Relaxed crystal structures

CuNi3O4 (Pm-3m), relaxed in r2SCAN:
{"group": "Pm-3m", "cell": {"a": 4.168}, "sites": [["Cu", "1a", 0, 0, 0], ["Ni", "3c", 0, 0.5, 0.5], ["O", "1b", 0.5, 0.5, 0.5], ["O", "3d", 0.5, 0, 0]]}

CdNi3O4 (Pm-3n), relaxed in r2SCAN:
{"group": "Pm-3n", "cell": {"a": 5.426}, "sites": [["Cd", "2a", 0, 0, 0], ["Ni", "6c", 0.25, 0, 0.5], ["O", "8e", 0.25, 0.25, 0.25]]}
